Relaxed point defects in NaKTa2O6 (R3)

Each is one defect in a periodic cell, named by the atoms that it adds and removes. Nearby atoms may have rearranged, and its site needn't be the most stable one. Unless it was free, the lattice is the bulk crystal's, which may come from another functional.

O in place of one Na atom (K6Na5O37Ta12, charge -1), loosely relaxed in r2SCAN:
60
Lattice="8.4163 1.6197 4.5859 5.6108 -6.4788 -4.5859 -2.8054 8.0985 -4.5859" pbc="T T T"
Ta 2.821 1.596 -9.117
Ta 5.589 -0.012 -6.83
O 0.895 4.411 -6.077
O 4.197 -0.872 -5.776
O 4.407 4.173 -5.779
O 6.976 -0.899 -5.706
O 5.651 1.573 -5.693
Na 5.603 -3.256 -5.626
Na 8.406 1.587 -5.589
O 1.927 3.592 -5.378
Ta 8.429 -1.631 -4.556
Ta 5.585 3.207 -4.556
Ta 2.845 -1.635 -4.539
Ta -0.005 3.194 -4.51
O 4.347 -2.435 -3.601
O 9.782 2.382 -3.47
K 8.393 4.765 -3.486
O 0.044 4.856 -3.485
O -1.365 7.228 -3.463
O 5.62 -4.876 -3.418
O 7.015 -2.455 -3.405
O 9.82 -2.459 -3.401
O 2.829 -0.057 -3.38
K 5.612 -0.008 -3.408
O 8.4 -0.017 -3.437
K 11.207 -0.023 -3.394
O 6.986 2.397 -3.381
O 4.167 2.45 -3.431
O 5.638 4.839 -3.432
O 1.431 7.281 -3.387
K 2.842 4.89 -3.333
O 1.263 2.362 -3.199
Ta 5.66 -3.265 -2.278
Ta 2.792 1.602 -2.268
Ta 11.222 -3.272 -2.239
Ta 8.445 1.603 -2.237
Ta 5.656 6.443 -2.237
O 9.922 -4.185 -1.118
O 5.562 -1.681 -1.119
O 11.161 -1.669 -1.112
Na 8.433 -1.641 -1.07
O 1.47 0.71 -1.069
O 7.025 0.748 -1.14
O 9.78 0.714 -1.108
O 4.233 0.78 -1.127
O 2.841 3.194 -1.088
Na 5.68 3.216 -1.079
O 8.378 3.216 -1.107
O 4.15 5.679 -1.136
O 5.593 8.068 -1.121
Na 2.817 -1.477 -0.964
O 6.854 5.52 -1.044
Ta 5.628 -0.023 0.036
O 7.057 -0.85 1.128
O 5.66 1.619 1.127
K 2.837 1.584 1.177
K 8.439 1.568 1.188
O 7.018 4.056 1.184
O 9.907 -0.861 1.257
O 7.089 2.45 3.442

O in place of one Na atom (K6Na5O37Ta12, charge -3), loosely relaxed in r2SCAN:
60
Lattice="8.4163 1.6197 4.5859 5.6108 -6.4788 -4.5859 -2.8054 8.0985 -4.5859" pbc="T T T"
Ta 2.831 1.601 -9.132
Ta 5.597 -0.064 -6.849
O 0.709 4.759 -6.085
O 4.207 -0.873 -5.775
O 4.41 4.181 -5.775
O 6.998 -0.889 -5.704
O 5.664 1.555 -5.715
Na 5.638 -3.312 -5.599
Na 8.386 1.566 -5.59
O 2.177 3.24 -5.337
Ta 0.29 3.318 -4.737
Ta 5.631 3.213 -4.63
Ta 2.845 -1.685 -4.529
Ta 8.349 -1.704 -4.484
O 4.347 -2.476 -3.619
O 9.8 2.351 -3.517
K 8.383 4.786 -3.518
O -1.345 7.228 -3.477
O 5.577 -4.878 -3.439
K 8.435 -4.893 -3.405
O 7.008 -2.497 -3.421
O 9.828 -2.463 -3.401
O 2.826 -0.078 -3.376
K 5.609 -0.055 -3.402
O 8.403 -0.039 -3.417
O 4.239 2.415 -3.403
O 7.03 2.377 -3.424
O 0.082 4.819 -3.444
O 5.644 4.819 -3.433
O 1.455 7.257 -3.381
K 2.884 4.847 -3.313
O 1.294 2.394 -3.192
Ta 2.819 1.626 -2.322
Ta 8.457 1.593 -2.25
Ta 5.639 6.395 -2.204
Ta 5.424 -3.427 -2.072
O 8.397 3.239 -1.172
O 9.926 -4.177 -1.132
O 5.649 -1.706 -1.104
Na 8.393 -1.739 -1.066
O 11.198 -1.672 -1.143
Na 2.675 -1.353 -1.07
O 1.467 0.748 -1.072
O 4.215 0.72 -1.124
O 9.804 0.727 -1.138
O 7.021 0.784 -1.143
O 2.893 3.187 -1.093
Na 5.812 3.244 -1.097
O 6.893 5.482 -1.08
O 4.166 5.702 -1.122
O 5.679 8.068 -1.142
Ta 5.63 -0.064 0.024
O 7.066 -0.846 1.129
O 5.647 1.592 1.12
K 8.463 1.596 1.15
O 7.041 4.019 1.131
O 9.866 -0.874 1.177
K 5.641 6.424 1.164
Ta 5.718 3.241 2.234
O 7.094 2.414 3.423

O in place of one Na atom (K6Na5O37Ta12, charge -2, atomic moments summing to 0.9 μB), loosely relaxed in r2SCAN:
60
Lattice="8.4163 1.6197 4.5859 5.6108 -6.4788 -4.5859 -2.8054 8.0985 -4.5859" pbc="T T T"
Ta 2.837 1.591 -9.135
Ta 5.596 -0.045 -6.838
O 0.766 4.615 -6.115
O 4.203 -0.858 -5.773
O 4.413 4.159 -5.803
O 6.994 -0.897 -5.705
O 5.681 1.564 -5.718
Na 5.639 -3.301 -5.617
Na 8.395 1.563 -5.596
O 2.096 3.416 -5.294
Ta 5.63 3.215 -4.613
Ta 0.156 3.264 -4.65
Ta 2.845 -1.668 -4.536
Ta 8.377 -1.686 -4.509
O 4.375 -2.452 -3.614
O 9.805 2.35 -3.502
O 0.059 4.819 -3.452
K 8.4 4.766 -3.509
O -1.34 7.224 -3.481
O 5.599 -4.888 -3.432
O 7.015 -2.493 -3.417
O 2.828 -0.086 -3.371
K 5.614 -0.031 -3.412
O 8.401 -0.041 -3.42
K 11.238 -0.047 -3.412
O 4.207 2.419 -3.438
O 7.022 2.382 -3.417
O 5.636 4.819 -3.435
O 1.452 7.251 -3.398
K 2.867 4.874 -3.315
O 1.282 2.351 -3.222
Ta 2.814 1.615 -2.313
Ta 8.459 1.588 -2.253
Ta 5.526 -3.352 -2.174
Ta 5.634 6.408 -2.219
O 8.406 3.222 -1.154
O 9.925 -4.157 -1.131
O 5.646 -1.692 -1.124
Na 8.382 -1.738 -1.067
O 11.22 -1.671 -1.138
O 1.47 0.737 -1.074
O 4.223 0.734 -1.134
O 9.8 0.71 -1.125
O 7.02 0.785 -1.141
O 2.868 3.186 -1.107
Na 5.79 3.234 -1.084
O 6.872 5.481 -1.057
O 4.157 5.699 -1.124
O 5.675 8.059 -1.14
Na 2.722 -1.404 -1.038
Ta 5.628 -0.041 0.026
O 7.073 -0.849 1.127
O 5.65 1.593 1.126
O 7.046 4.021 1.137
O 9.897 -0.892 1.205
K 2.839 1.583 1.17
K 8.459 1.576 1.161
O 4.227 4.012 1.172
Ta 5.695 3.232 2.268
O 7.095 2.409 3.424

O in place of one Ta atom (K6Na6O37Ta11, charge -1), loosely relaxed in r2SCAN:
60
Lattice="8.4163 1.6197 4.5859 5.6108 -6.4788 -4.5859 -2.8054 8.0985 -4.5859" pbc="T T T"
O 2.492 1.703 -8.413
O 2.586 2.592 -7.416
Ta 5.592 -0.023 -6.831
O 5.568 1.631 -5.789
O 4.237 -0.816 -5.666
O 7.076 -0.712 -5.656
O 4.193 4.117 -5.745
O 1.387 4.181 -5.722
Na 8.723 1.935 -5.612
Na 2.904 1.491 -5.38
Ta 8.428 -1.614 -4.566
Ta 5.65 3.234 -4.565
Ta 0.008 3.272 -4.567
Ta 2.831 -1.63 -4.53
O 4.272 -2.648 -3.607
O 1.491 2.351 -3.607
O 7.18 2.365 -3.574
O 9.907 2.437 -3.59
O 6.96 -2.56 -3.531
O 4.293 2.394 -3.504
O -1.266 7.08 -3.487
O 1.436 7.219 -3.46
K 8.304 -4.924 -3.43
K 5.645 0.046 -3.436
K 2.828 4.842 -3.42
O 5.67 4.769 -3.425
K 8.393 4.86 -3.422
O 2.91 -0.094 -3.325
O 8.494 -0.05 -3.297
O 0.081 4.706 -3.264
Ta 11.241 -3.163 -2.23
Ta 5.603 -3.075 -2.17
Ta 2.789 1.634 -2.219
Ta 5.589 6.52 -2.249
Ta 8.354 1.593 -2.134
O 5.597 -1.491 -1.268
O 10.992 -1.474 -1.267
O 5.447 8.051 -1.303
O 9.794 -4.01 -1.187
O 1.485 0.957 -1.163
O 2.797 3.322 -1.235
O 8.384 3.311 -1.243
O 12.577 -3.686 -1.092
Na 2.151 -1.281 -1.061
O 7.024 0.894 -1.079
O 4.309 0.959 -1.079
O 9.901 1.029 -1.099
Na 5.488 3.342 -1.052
O 4.223 5.619 -1.144
O 7.065 5.778 -1.128
Na 8.525 -1.702 -0.953
Na 0.091 2.98 -1.001
Ta 5.561 0.053 0.145
O 7.056 -0.932 0.95
O 4.192 3.95 1.029
O 6.968 4.034 1.024
O 9.827 -0.821 1.102
K 5.621 6.547 1.114
O 5.674 1.526 1.323
K 8.424 1.68 1.337

O in place of one Ta atom (K6Na6O37Ta11, charge -3), loosely relaxed in r2SCAN:
60
Lattice="8.4163 1.6197 4.5859 5.6108 -6.4788 -4.5859 -2.8054 8.0985 -4.5859" pbc="T T T"
O 2.432 1.838 -7.271
O 4.155 -0.764 -5.763
O 5.485 1.628 -5.792
O 4.145 4.081 -5.687
O 1.331 4.16 -5.741
O 7.075 -0.74 -5.624
Na 8.899 2.143 -5.452
Na 5.641 -3.848 -5.399
Na 3.07 1.434 -5.246
Ta 2.841 -1.626 -4.559
Ta 8.408 -1.597 -4.572
Ta 5.67 3.2 -4.576
Ta 0.006 3.268 -4.537
O 4.301 -2.572 -3.664
O 1.518 2.306 -3.685
O 7.196 2.341 -3.668
O -1.012 7.032 -3.669
K 8.252 -4.97 -3.471
K 11.233 0.217 -3.503
O 5.714 4.763 -3.451
O 7.022 -2.514 -3.427
O 2.944 -0.081 -3.381
K 5.652 -0.006 -3.435
O 4.332 2.399 -3.437
O 9.83 2.669 -3.357
K 2.839 4.828 -3.419
K 8.406 4.883 -3.443
O 5.46 -4.983 -3.334
O 8.554 -0.037 -3.336
O 1.601 7.24 -3.304
O 0.142 4.65 -3.223
Ta 11.189 -3.159 -2.285
Ta -0.009 6.456 -2.294
Ta 5.59 6.496 -2.267
Ta 5.587 -3.186 -2.189
Ta 2.786 1.629 -2.221
Ta 8.387 1.634 -2.171
O 9.703 -3.997 -1.268
O 10.942 -1.476 -1.289
O 1.444 0.874 -1.276
O 5.404 8.024 -1.32
O 12.474 -3.807 -1.184
O 5.51 -1.559 -1.235
Na 2.162 -1.325 -1.219
O 6.976 0.85 -1.195
O 2.697 3.284 -1.235
O 8.202 3.291 -1.2
O 4.219 5.574 -1.214
O 4.231 0.879 -1.066
O 9.831 1.02 -1.054
O 7.05 5.794 -1.106
Na 8.463 -1.727 -1.015
Na 5.57 3.315 -1.01
Ta 5.589 0.013 0.105
O 7.147 -0.939 0.861
O 4.22 3.914 0.902
O 9.885 -0.81 1.15
O 6.967 4.086 1.072
O 5.692 1.575 1.188
K 8.393 1.655 1.29

O in place of one Ta atom (K6Na6O37Ta11, charge -5), loosely relaxed in r2SCAN:
60
Lattice="8.4163 1.6197 4.5859 5.6108 -6.4788 -4.5859 -2.8054 8.0985 -4.5859" pbc="T T T"
O 4.151 1.177 -7.605
Na 2.51 1.716 -6.13
O 4.234 -0.902 -5.76
O 7.099 -0.625 -5.728
O 1.443 3.968 -5.655
O 4.302 4.33 -5.702
O 5.589 1.626 -5.645
Na 8.788 2.184 -5.424
Ta 8.367 -1.589 -4.602
Ta 5.574 3.246 -4.576
Ta -0.021 3.269 -4.512
O -1.166 6.57 -3.936
K 8.361 -4.84 -3.467
O 4.106 -2.481 -3.463
O 9.637 -2.503 -3.456
O 6.896 -2.304 -3.459
K 11.07 0.077 -3.461
O 1.326 2.253 -3.498
O 4.109 2.557 -3.539
K 8.487 4.847 -3.463
O 2.951 -0.015 -3.439
K 5.602 0.028 -3.443
O 8.436 -0.01 -3.413
O 5.736 4.821 -3.429
K 2.798 4.865 -3.428
O 1.355 7.377 -3.415
O 5.61 -4.722 -3.288
O 6.875 2.385 -3.331
O 9.633 2.455 -3.336
O 0.193 4.655 -3.221
Ta 5.587 -3.228 -2.286
Ta 11.193 -3.201 -2.287
Ta 2.774 1.6 -2.265
Ta 8.387 1.674 -2.275
Ta -0.013 6.485 -2.305
Ta 5.604 6.506 -2.247
Na 2.703 -1.483 -1.322
O 5.219 7.975 -1.279
O 12.588 -3.718 -1.248
O 5.238 -1.511 -1.166
O 10.915 -1.529 -1.207
O 1.635 0.666 -1.207
O 4.372 1.11 -1.175
O 2.547 3.266 -1.177
O 4.301 5.404 -1.157
O 9.874 -4.147 -1.139
O 7.074 0.61 -1.098
O 9.843 1.005 -1.056
Na 5.633 3.27 -1.129
O 8.197 3.259 -1.1
O 7.136 5.895 -1.129
Na 8.42 -1.589 -1.018
Na 0.219 2.532 -0.796
Ta 5.604 -0.002 0.004
Ta 11.206 0.032 -0.017
O 6.975 -1 0.998
O 6.797 4.177 0.993
O 9.765 -0.725 1.144
O 5.659 1.616 1.167
K 8.378 1.607 1.32

O in place of one Ta atom (K6Na6O37Ta11, charge -7), loosely relaxed in r2SCAN:
60
Lattice="8.4163 1.6197 4.5859 5.6108 -6.4788 -4.5859 -2.8054 8.0985 -4.5859" pbc="T T T"
O 4.128 0.79 -7.757
Ta 5.606 0.099 -6.883
O 4.373 -1.038 -5.8
O 1.315 4.158 -5.812
O 5.542 1.652 -5.685
O 7.067 -0.635 -5.639
O 4.186 4.179 -5.558
Na 8.402 1.496 -5.54
Na 3.037 1.73 -5.214
Ta 2.91 -1.599 -4.548
Ta -0.002 3.231 -4.544
Ta 5.687 3.296 -4.517
O 1.451 2.492 -3.761
O 3.013 -0.005 -3.711
O 7.215 2.433 -3.632
O 4.337 -2.5 -3.516
O 8.595 0.112 -3.521
O 0.118 4.946 -3.475
O 5.907 4.954 -3.528
K 5.593 0.091 -3.383
O 4.442 2.62 -3.382
K 2.809 4.775 -3.38
K 8.519 4.885 -3.398
O 7.116 -2.32 -3.25
O 9.922 2.51 -3.258
O 1.491 7.401 -3.33
O 5.77 -4.97 -3.111
Ta 8.542 1.656 -2.299
Ta 5.618 6.551 -2.258
Ta 5.67 -3.295 -2.237
Ta 11.243 -3.319 -2.231
O 9.585 -3.978 -1.489
Na 0.314 3.718 -1.372
Na 3.099 -1.788 -1.265
O 7.144 0.666 -1.254
O 4.266 5.523 -1.286
Na 4.966 3.023 -1.212
O 8.201 3.256 -1.169
O 11.093 -1.716 -1.139
O 5.492 -1.637 -1.11
O 4.411 0.844 -1.106
O 9.87 0.776 -1.143
O 2.593 3.396 -1.079
O 7.024 5.835 -1.116
O 5.2 8.027 -1.141
O 12.093 -4.478 -1.009
Na 8.464 -1.662 -1.016
O 0.08 1.716 -1.003
O 1.655 -0.257 -0.944
Ta 0.062 0.12 -0.122
Ta 5.657 0.051 -0.064
Ta 2.839 4.831 0.01
K 2.778 1.584 0.828
O 7.184 -0.931 0.96
O 5.847 1.687 1.015
O 4.329 4.027 0.971
K 5.659 6.495 1.158
O 9.941 -0.697 1.271
K 8.743 1.785 1.287
O 7.074 4.14 1.274

O in place of one Ta atom (K6Na6O37Ta11, charge -2, atomic moments summing to 0.9 μB), loosely relaxed in r2SCAN:
60
Lattice="8.4163 1.6197 4.5859 5.6108 -6.4788 -4.5859 -2.8054 8.0985 -4.5859" pbc="T T T"
O 2.499 1.804 -7.45
Ta 5.587 -0.024 -6.852
O 5.518 1.614 -5.761
O 1.372 4.072 -5.787
O 4.189 -0.81 -5.727
O 4.148 4.048 -5.716
O 7.062 -0.75 -5.641
Na 5.643 -3.76 -5.498
Na 8.853 2.12 -5.526
Na 3.042 1.47 -5.284
Ta 8.412 -1.606 -4.576
Ta 5.671 3.208 -4.562
Ta 0.001 3.262 -4.553
Ta 2.835 -1.627 -4.534
O 4.288 -2.605 -3.628
O 1.504 2.324 -3.648
O 7.223 2.365 -3.637
K 8.302 -4.944 -3.45
O 5.695 4.782 -3.465
K 8.377 4.891 -3.45
O -1.148 7.099 -3.55
O 5.473 -5.061 -3.429
O 7.009 -2.522 -3.439
O 2.935 -0.073 -3.38
K 5.645 0 -3.429
O 4.338 2.403 -3.435
O 9.901 2.692 -3.437
K 2.832 4.826 -3.421
O 8.547 -0.024 -3.35
O 0.125 4.706 -3.302
O 1.531 7.241 -3.348
Ta 11.194 -3.153 -2.268
Ta 5.579 6.505 -2.251
Ta 5.599 -3.148 -2.17
Ta 2.787 1.628 -2.218
Ta 8.359 1.59 -2.149
O 9.723 -4.005 -1.252
O 10.957 -1.482 -1.263
O 5.415 8.018 -1.271
O 12.492 -3.808 -1.189
O 5.528 -1.568 -1.217
O 6.999 0.81 -1.169
O 1.462 0.887 -1.236
O 2.718 3.286 -1.228
O 8.254 3.276 -1.219
O 4.215 5.574 -1.204
Na 2.132 -1.312 -1.125
O 4.254 0.885 -1.077
O 9.864 1.025 -1.089
O 7.052 5.771 -1.128
Na 8.481 -1.714 -0.971
Na 5.544 3.348 -1.026
Ta 5.563 0.025 0.133
O 7.105 -0.922 0.918
O 4.212 3.937 0.929
O 9.857 -0.793 1.146
O 6.977 4.081 1.065
K 5.629 6.623 1.102
O 5.677 1.573 1.207
K 8.402 1.657 1.315

O in place of one Ta atom (K6Na6O37Ta11, charge -4, atomic moments summing to 0.9 μB), loosely relaxed in r2SCAN:
60
Lattice="8.4163 1.6197 4.5859 5.6108 -6.4788 -4.5859 -2.8054 8.0985 -4.5859" pbc="T T T"
O 3.931 1.011 -7.683
Ta 5.677 -0.002 -6.825
Na 2.498 1.719 -5.951
O 4.203 -0.846 -5.784
O 7.069 -0.625 -5.716
O 5.517 1.648 -5.724
O 1.417 3.999 -5.656
O 4.307 4.371 -5.675
Na 8.833 2.2 -5.401
Ta 8.408 -1.619 -4.564
Ta 5.574 3.273 -4.572
O -1.093 6.74 -4.044
O 4.117 2.538 -3.553
K 8.344 -4.874 -3.453
O 4.133 -2.489 -3.495
O 9.648 -2.536 -3.467
O 6.904 -2.308 -3.456
K 11.118 0.103 -3.479
O 1.328 2.29 -3.503
K 8.499 4.845 -3.453
O 2.939 -0.015 -3.447
K 5.594 0.029 -3.438
O 8.461 -0.019 -3.421
O 6.901 2.354 -3.396
O 5.747 4.796 -3.398
K 2.78 4.858 -3.43
O 1.334 7.383 -3.411
O 9.665 2.46 -3.295
O 5.669 -4.766 -3.217
O 0.112 4.714 -3.24
Ta 5.592 -3.225 -2.278
Ta 11.214 -3.213 -2.27
Ta 2.773 1.607 -2.267
Ta 8.389 1.672 -2.284
Ta 5.588 6.521 -2.257
Na 2.775 -1.545 -1.448
O 5.258 7.978 -1.253
O 12.593 -3.744 -1.223
O 5.234 -1.508 -1.16
O 10.928 -1.531 -1.223
O 1.646 0.661 -1.205
O 4.367 1.118 -1.171
O 2.538 3.274 -1.18
O 4.279 5.423 -1.16
O 9.865 -4.147 -1.147
O 7.068 0.606 -1.106
Na 5.624 3.287 -1.13
O 8.183 3.26 -1.101
O 7.115 5.884 -1.125
Na 8.419 -1.571 -1.018
O 9.819 0.981 -1.048
Na 0.22 2.503 -0.754
Ta 5.607 0.016 -0.011
Ta 11.2 0.032 -0.031
Ta 8.37 4.891 0.056
O 6.972 -0.999 1.006
O 6.802 4.169 1.009
O 9.782 -0.741 1.148
O 5.666 1.608 1.171
K 8.388 1.611 1.32

O in place of one Ta atom (K6Na6O37Ta11, charge -6, atomic moments summing to 0.9 μB), loosely relaxed in r2SCAN:
60
Lattice="8.4163 1.6197 4.5859 5.6108 -6.4788 -4.5859 -2.8054 8.0985 -4.5859" pbc="T T T"
O 4.116 0.736 -7.839
Ta 5.604 0.067 -6.881
O 4.339 -1.046 -5.82
O 1.31 4.144 -5.838
O 5.489 1.632 -5.708
O 7.017 -0.657 -5.628
Na 8.46 1.595 -5.573
O 4.158 4.089 -5.623
Na 3.065 1.721 -5.102
Ta 2.896 -1.592 -4.553
Ta 8.426 -1.629 -4.569
Ta 0.003 3.22 -4.54
Ta 5.674 3.272 -4.526
O 1.451 2.475 -3.777
O 3 -0.023 -3.673
O 7.206 2.437 -3.655
O 4.351 -2.498 -3.552
O 8.574 0.132 -3.522
O 0.121 4.927 -3.477
O 5.84 4.964 -3.545
K 5.584 0.093 -3.368
O 4.442 2.609 -3.37
K 2.812 4.759 -3.384
K 8.461 4.895 -3.375
O 5.726 -4.898 -3.297
O 9.91 2.522 -3.255
O 1.483 7.37 -3.323
O 7.131 -2.299 -3.214
Ta 8.519 1.656 -2.292
Ta 5.623 6.53 -2.266
Ta 5.651 -3.278 -2.246
Ta 11.229 -3.281 -2.24
O 9.633 -4.023 -1.446
Na 3.086 -1.754 -1.288
O 0.416 1.479 -1.285
Na 0.26 3.605 -1.314
O 4.226 5.593 -1.273
O 7.127 0.686 -1.239
Na 4.938 3.039 -1.222
O 8.168 3.257 -1.169
O 11.039 -1.695 -1.14
O 5.492 -1.648 -1.103
O 9.849 0.783 -1.139
O 4.424 0.874 -1.065
O 2.581 3.41 -1.062
O 6.989 5.804 -1.104
O 5.282 8.083 -1.13
Na 8.455 -1.631 -1.024
O 12.24 -4.259 -0.936
O 1.778 -0.088 -0.875
Ta 0.062 0.065 -0.072
Ta 5.646 0.044 -0.036
K 2.801 1.612 0.909
O 7.2 -0.889 0.98
O 4.337 4.031 0.967
O 5.842 1.633 1.126
K 8.664 1.699 1.176
K 5.636 6.477 1.16
O 9.96 -0.711 1.303
O 7.096 4.138 1.325

K in place of one O atom (K7Na6O35Ta12, charge +1), loosely relaxed in r2SCAN:
60
Lattice="8.4163 1.6197 4.5859 5.6108 -6.4788 -4.5859 -2.8054 8.0985 -4.5859" pbc="T T T"
O 4.152 0.907 -7.914
Ta 5.494 -0.044 -6.932
K 7.954 1.797 -5.983
O 4.131 3.96 -5.762
O 6.973 -0.76 -5.698
O 4.144 -0.683 -5.679
Na 2.658 1.603 -5.743
O 1.362 4.057 -5.717
Na 9.64 0.947 -4.692
Ta 5.586 -6.362 -4.578
Ta 8.318 -1.645 -4.599
Ta 5.495 3.368 -4.568
O 5.535 -4.774 -3.499
K 8.362 -4.809 -3.465
O 1.371 2.395 -3.457
O 4.145 2.352 -3.543
O 6.988 2.411 -3.482
O 1.273 7.289 -3.512
O 4.134 -2.391 -3.388
O 6.956 -2.445 -3.45
O 9.781 -2.4 -3.432
O 2.699 -0.06 -3.371
K 5.574 0.025 -3.447
O 8.376 -0.043 -3.353
K 2.751 4.888 -3.426
K 8.367 4.869 -3.444
K 11.341 -0.089 -3.291
O 9.824 2.501 -3.333
O 0.039 4.781 -3.307
O 5.601 4.763 -3.271
Ta 5.523 -3.185 -2.293
Ta 11.169 -3.192 -2.31
Ta 2.768 1.641 -2.338
Ta 8.303 1.669 -2.261
Ta 5.596 6.504 -2.312
Na 8.42 -1.466 -1.273
O 9.679 -3.959 -1.158
Na 2.757 -1.504 -1.211
O 4.168 0.795 -1.179
O 2.775 3.249 -1.176
O 12.537 -4.112 -1.141
O 5.624 -1.623 -1.136
O 11.274 -1.607 -1.14
O 6.965 0.82 -1.121
O 9.767 0.805 -1.129
O 1.352 0.868 -1.122
Na 0.023 3.202 -1.141
O 8.348 3.245 -1.118
O 4.199 5.634 -1.132
O 6.999 5.72 -1.108
O 5.713 8.119 -1.122
Na 5.528 3.365 -1.035
Ta 5.537 0.022 -0.016
Ta 11.144 0.039 0.005
Ta 8.378 4.866 -0.022
O 9.734 -0.878 1.063
O 5.524 1.665 1.106
O 6.967 4.041 1.144
O 6.936 -0.797 1.202
K 8.35 1.629 1.165

K in place of one O atom (K7Na6O35Ta12, charge +3), loosely relaxed in r2SCAN:
60
Lattice="8.4163 1.6197 4.5859 5.6108 -6.4788 -4.5859 -2.8054 8.0985 -4.5859" pbc="T T T"
O 5.62 1.66 -5.767
O 4.23 4.109 -5.754
O 4.206 -0.705 -5.729
O 1.405 4.116 -5.74
Na 5.792 -3.137 -5.644
Na 2.852 1.659 -5.635
Na 7.308 0.931 -4.701
Ta 0.027 3.261 -4.579
Ta 5.585 3.296 -4.593
Ta 2.821 -1.503 -4.481
O 4.273 -2.476 -3.567
O 9.784 2.387 -3.564
O 7.038 -2.505 -3.498
O 1.437 2.443 -3.459
O 4.211 2.453 -3.492
O 5.621 4.927 -3.509
O -1.353 7.272 -3.529
O 1.485 7.382 -3.453
O 5.607 -4.956 -3.386
K 5.486 -0.044 -3.368
O 6.991 2.508 -3.379
O 0.002 4.87 -3.444
K 2.812 4.883 -3.437
K 8.422 4.864 -3.444
O 8.442 -0.114 -3.263
O 2.865 -0.012 -3.296
Ta 5.611 -3.347 -2.378
Ta -0.02 6.467 -2.301
Ta 5.645 6.47 -2.297
Ta 11.259 -2.969 -2.172
Ta 2.819 1.702 -2.246
Ta 8.475 1.683 -2.206
K 3.125 8.405 -1.572
O 5.597 -1.617 -1.276
O 9.904 -4.036 -1.245
O 11.143 -1.45 -1.21
Na 5.684 3.227 -1.212
O 2.824 3.31 -1.195
O 8.51 3.31 -1.187
O 1.392 5.628 -1.152
O 7.03 5.707 -1.172
O 4.199 5.772 -1.151
O 5.703 8.156 -1.238
Na 2.66 -1.725 -1.084
O 1.432 0.908 -1.114
O 4.313 1.001 -1.057
O 7.003 0.957 -1.065
O 9.885 0.957 -1.093
Na 8.437 -1.561 -1.005
Ta 5.621 -0.169 -0.184
Ta 0.045 -0.018 -0.028
Ta 2.869 4.814 0.053
O 7.074 -0.733 1.017
O 4.319 3.895 1
O 6.988 3.974 1.031
O 9.865 -0.798 1.113
K 5.613 6.545 1.118
K 2.823 1.605 1.154
K 8.485 1.679 1.15
O 7.076 2.559 3.354

K in place of one O atom (K7Na6O35Ta12, charge +2, atomic moments summing to 0.5 μB), loosely relaxed in r2SCAN:
60
Lattice="8.4163 1.6197 4.5859 5.6108 -6.4788 -4.5859 -2.8054 8.0985 -4.5859" pbc="T T T"
O 4.157 0.893 -7.917
K 7.949 1.804 -5.986
O 4.15 3.962 -5.753
O 4.156 -0.689 -5.677
O 6.966 -0.72 -5.708
Na 2.683 1.602 -5.74
O 1.362 4.053 -5.716
Na 9.628 0.957 -4.684
Ta 5.598 -6.356 -4.554
Ta 8.335 -1.655 -4.596
Ta 5.522 3.38 -4.523
O 5.544 -4.781 -3.48
K 8.359 -4.814 -3.451
O 6.954 -2.435 -3.457
O 1.362 2.404 -3.468
O 4.154 2.358 -3.532
O 6.973 2.388 -3.515
O 1.273 7.288 -3.506
O 4.144 -2.398 -3.387
O 9.772 -2.4 -3.427
O 2.702 -0.044 -3.381
K 5.568 0.016 -3.442
O 8.376 -0.034 -3.373
O -0.018 4.788 -3.351
K 2.747 4.886 -3.425
K 8.379 4.878 -3.446
K 11.33 -0.097 -3.302
O 9.814 2.494 -3.337
O 5.553 4.811 -3.323
Ta -0.087 6.385 -2.368
Ta 5.54 -3.183 -2.273
Ta 11.182 -3.194 -2.297
Ta 2.764 1.636 -2.338
Ta 8.313 1.644 -2.262
Ta 5.596 6.554 -2.295
Na 2.763 -1.503 -1.209
Na 8.416 -1.473 -1.249
O 4.16 0.799 -1.177
O 2.763 3.255 -1.181
O 12.551 -4.106 -1.139
O 9.693 -3.971 -1.147
O 5.627 -1.62 -1.121
O 11.263 -1.604 -1.14
O 6.964 0.813 -1.129
O 9.767 0.803 -1.14
O 1.353 0.872 -1.122
Na 0 3.172 -1.123
O 8.333 3.236 -1.135
O 4.202 5.631 -1.131
O 6.993 5.695 -1.132
O 5.718 8.118 -1.119
Na 5.509 3.361 -1
Ta 5.538 0.036 -0.022
Ta 11.165 0.036 0.007
Ta 8.373 4.834 -0.05
O 9.74 -0.863 1.075
O 5.522 1.668 1.099
O 6.963 4.037 1.137
O 6.938 -0.781 1.21
K 8.353 1.634 1.167

Na in place of one O atom (K6Na7O35Ta12, charge +1), loosely relaxed in r2SCAN:
60
Lattice="8.4163 1.6197 4.5859 5.6108 -6.4788 -4.5859 -2.8054 8.0985 -4.5859" pbc="T T T"
Na 3.705 2.088 -6.311
O 4.323 4.142 -5.779
O 4.243 -0.759 -5.715
O 7.053 -0.718 -5.688
Na 8.501 1.62 -5.676
O 1.51 3.906 -5.732
Na 5.686 -3.427 -5.552
Na 2.076 1.214 -5.116
Ta 0.012 3.256 -4.566
Ta -2.75 8.089 -4.551
Ta 2.829 -1.668 -4.52
Ta 8.476 -1.635 -4.534
Ta 5.707 3.306 -4.495
O 4.192 2.386 -3.579
O 0.032 5 -3.632
O 5.691 -4.82 -3.466
O 7.039 2.341 -3.516
O 5.585 4.906 -3.481
O -1.353 7.311 -3.461
O 4.242 -2.453 -3.445
O 7.022 -2.38 -3.448
O 2.811 -0.022 -3.403
K 5.615 -0.011 -3.41
O 8.491 0.002 -3.429
K 11.252 0.02 -3.393
O 1.384 2.444 -3.387
K 8.473 4.845 -3.397
K 2.848 4.85 -3.428
O 9.869 2.47 -3.348
O 1.459 7.37 -3.343
Ta 11.282 -3.243 -2.25
Ta 8.426 1.571 -2.268
Ta 0.076 6.377 -2.26
Ta 5.661 -3.205 -2.246
Ta 2.858 1.628 -2.246
Ta 5.636 6.491 -2.23
O 7.035 0.755 -1.169
O 2.832 3.27 -1.153
O 7.034 5.66 -1.154
O 9.895 -4.148 -1.145
O 12.668 -4.013 -1.122
Na 2.833 -1.565 -1.065
O 5.528 -1.625 -1.105
Na 8.442 -1.567 -1.059
O 11.185 -1.62 -1.11
O 1.444 0.813 -1.141
O 9.816 0.794 -1.102
O 4.256 0.87 -1.142
O 8.333 3.213 -1.112
O 4.232 5.671 -1.14
O 5.567 8.106 -1.132
Na 5.691 3.196 -0.901
Ta 5.64 -0.007 0.063
O 7.057 -0.797 1.129
K 2.902 1.652 1.13
O 5.695 1.688 1.107
O 9.858 -0.813 1.199
K 8.406 1.599 1.214
O 4.243 4.045 1.156
O 7.039 4.132 1.208
